Relaxed surfaces of TaNb3V2Se16S2 (Pm)

Miller indices refer to the conventional cell with roughly a = 9.9 Å, b = 3.5 Å, c = 15.5 Å, beta = 108.2°. A slab's termination, or an adsorbate's site, needn't be the most stable one. Unless it was free, the lattice is the bulk crystal's, which may come from another functional.

A (001) slab (12 Nb, 8 S, 64 Se, 4 Ta and 8 V atoms), relaxed in r2SCAN+rVV10 with the first 32 atoms held:
96
Lattice="9.8537 0 0 -0.0041 13.9302 0 0 0 27.7344" pbc="T T F"
Se 1.517 3.481 12.614
Se 1.514 6.963 12.615
Se 1.514 10.446 12.614
Se 1.512 13.928 12.615
Se 5.304 0 12.796
Se 5.302 3.481 12.797
Se 5.302 6.965 12.796
Se 5.3 10.446 12.797
Se 8.501 1.737 12.968
Se 8.501 5.223 12.966
Se 8.499 8.703 12.968
Se 8.499 12.188 12.966
Nb 3.377 1.739 13.333
Nb 3.376 5.223 13.333
Nb 3.375 8.704 13.333
Nb 3.374 12.189 13.333
Nb 9.451 3.481 14.709
Nb 9.443 6.961 14.718
Nb 9.449 10.446 14.709
Nb 9.441 13.926 14.718
Se 4.27 0 15.087
Se 4.264 3.481 15.087
Se 4.267 6.965 15.087
Se 4.262 10.446 15.087
Se 1.479 1.736 15.304
Se 1.482 5.225 15.306
Se 1.477 8.701 15.304
Se 1.48 12.191 15.306
Se 7.751 1.747 15.745
Se 7.747 5.21 15.742
Se 7.749 8.712 15.745
Se 7.745 12.175 15.742
Se 6.5 0 7.177
Se 6.499 3.483 7.176
Se 6.498 6.965 7.177
Se 6.497 10.448 7.176
Se 3.366 -0.001 7.883
Se 3.365 3.481 7.883
Se 3.364 6.964 7.883
Se 3.363 10.446 7.883
Se 0.617 1.739 8.096
Se 0.617 5.222 8.096
Se 0.615 8.705 8.096
Se 0.615 12.187 8.096
Nb 5.249 1.741 8.586
Nb 5.248 5.223 8.586
Nb 5.247 8.706 8.586
Nb 5.246 12.188 8.586
Ta 1.446 3.481 9.848
Ta 1.445 6.963 9.848
Ta 1.444 10.446 9.848
Ta 1.443 13.928 9.848
Se 6.21 -0.001 10.301
Se 6.209 3.482 10.301
Se 6.208 6.965 10.301
Se 6.207 10.447 10.301
Se 9.401 1.739 10.419
Se 9.4 5.222 10.42
Se 9.399 8.704 10.419
Se 9.398 12.187 10.42
Se 3.294 1.74 10.597
Se 3.293 5.223 10.597
Se 3.292 8.705 10.597
Se 3.291 12.188 10.597
Se 9.648 3.482 17.535
Se 9.646 10.447 17.535
Se 9.609 0.001 17.555
Se 9.607 6.966 17.555
S 6.252 0 18.041
Se 2.92 1.731 17.982
S 6.208 3.478 18.045
Se 2.914 5.224 18.007
S 6.25 6.965 18.041
Se 2.917 8.696 17.982
S 6.206 10.443 18.045
Se 2.912 12.19 18.007
V 7.957 1.775 18.406
V 7.95 5.187 18.399
V 7.955 8.74 18.406
V 7.948 12.152 18.399
V 1.602 0.017 19.341
V 1.617 3.456 19.337
V 1.6 6.982 19.341
V 1.615 10.422 19.337
Se 7.033 6.962 20.044
Se 7.031 13.927 20.044
Se 6.962 3.481 20.064
Se 6.96 10.446 20.064
Se 0.021 1.748 20.234
S 3.19 1.734 20.172
Se 0.016 5.211 20.196
S 3.149 5.222 20.197
Se 0.019 8.713 20.234
S 3.188 8.699 20.172
Se 0.014 12.176 20.196
S 3.147 12.187 20.197

A (001) slab (12 Nb, 8 S, 64 Se, 4 Ta and 8 V atoms), relaxed in r2SCAN+rVV10 with the first 32 atoms held:
96
Lattice="9.8537 0 0 -0.0041 13.9302 0 0 0 27.7259" pbc="T T F"
Se 1.908 3.491 11.984
Se 1.903 6.953 11.981
Se 1.906 10.456 11.984
Se 1.901 13.918 11.981
Se 8.175 -0.001 12.442
Se 8.171 3.475 12.44
Se 8.173 6.964 12.442
Se 8.169 10.44 12.44
Se 5.421 1.735 12.65
Se 5.425 5.219 12.65
Se 5.419 8.701 12.65
Se 5.423 12.184 12.65
Nb 0.216 1.739 13.019
Nb 0.209 5.219 13.028
Nb 0.214 8.704 13.019
Nb 0.207 12.184 13.028
Ta 6.264 3.477 14.406
Ta 6.264 6.961 14.406
Ta 6.262 10.442 14.406
Ta 6.262 13.926 14.406
Se 1.142 3.477 14.771
Se 1.142 6.963 14.769
Se 1.14 10.442 14.771
Se 1.14 13.928 14.769
Se 4.361 1.735 14.984
Se 4.361 5.219 14.983
Se 4.359 8.7 14.984
Se 4.359 12.184 14.983
Se 8.124 1.737 15.121
Se 8.121 5.219 15.122
Se 8.122 8.702 15.121
Se 8.119 12.184 15.122
S 6.5 3.479 7.543
Se 9.633 3.49 7.54
Se 9.628 6.953 7.501
S 6.498 10.444 7.543
Se 9.631 10.455 7.54
Se 9.626 13.918 7.501
S 6.461 0.002 7.567
S 6.459 6.967 7.567
Se 2.617 1.739 7.689
Se 2.689 5.219 7.669
Se 2.615 8.704 7.689
Se 2.687 12.184 7.669
V 8.05 1.719 8.396
V 8.034 5.244 8.4
V 8.048 8.684 8.396
V 8.032 12.21 8.4
V 1.701 3.514 9.334
V 1.694 6.926 9.326
V 1.699 10.479 9.334
V 1.692 13.891 9.326
S 3.399 1.735 9.692
Se 6.738 3.476 9.731
S 3.441 5.223 9.689
S 3.397 8.701 9.692
Se 6.736 10.441 9.731
S 3.439 12.188 9.689
Se 6.734 0.005 9.756
Se 6.732 6.97 9.756
Se 0.044 1.734 10.181
Se 0.004 5.218 10.202
Se 0.042 8.699 10.181
Se 0.002 12.184 10.202
Se 6.346 3.478 17.138
Se 6.345 6.96 17.139
Se 6.344 10.443 17.138
Se 6.343 13.926 17.139
Se 3.436 1.736 17.433
Se 0.257 3.478 17.361
Se 3.436 5.218 17.432
Se 0.256 6.962 17.363
Se 3.434 8.701 17.433
Se 0.255 10.444 17.361
Se 3.434 12.184 17.432
Se 0.254 13.927 17.363
Nb 8.193 1.737 17.897
Nb 8.192 5.219 17.896
Nb 8.191 8.702 17.897
Nb 8.19 12.185 17.896
Nb 4.405 3.478 19.146
Nb 4.404 6.96 19.146
Nb 4.403 10.443 19.146
Nb 4.402 13.925 19.146
Se 9.064 3.479 19.648
Se 9.064 6.961 19.648
Se 9.062 10.444 19.648
Se 9.062 13.926 19.648
Se 6.275 1.737 19.87
Se 6.274 5.219 19.87
Se 6.273 8.702 19.87
Se 6.272 12.184 19.87
Se 3.116 1.737 20.524
Se 3.115 5.22 20.524
Se 3.114 8.703 20.524
Se 3.113 12.185 20.524
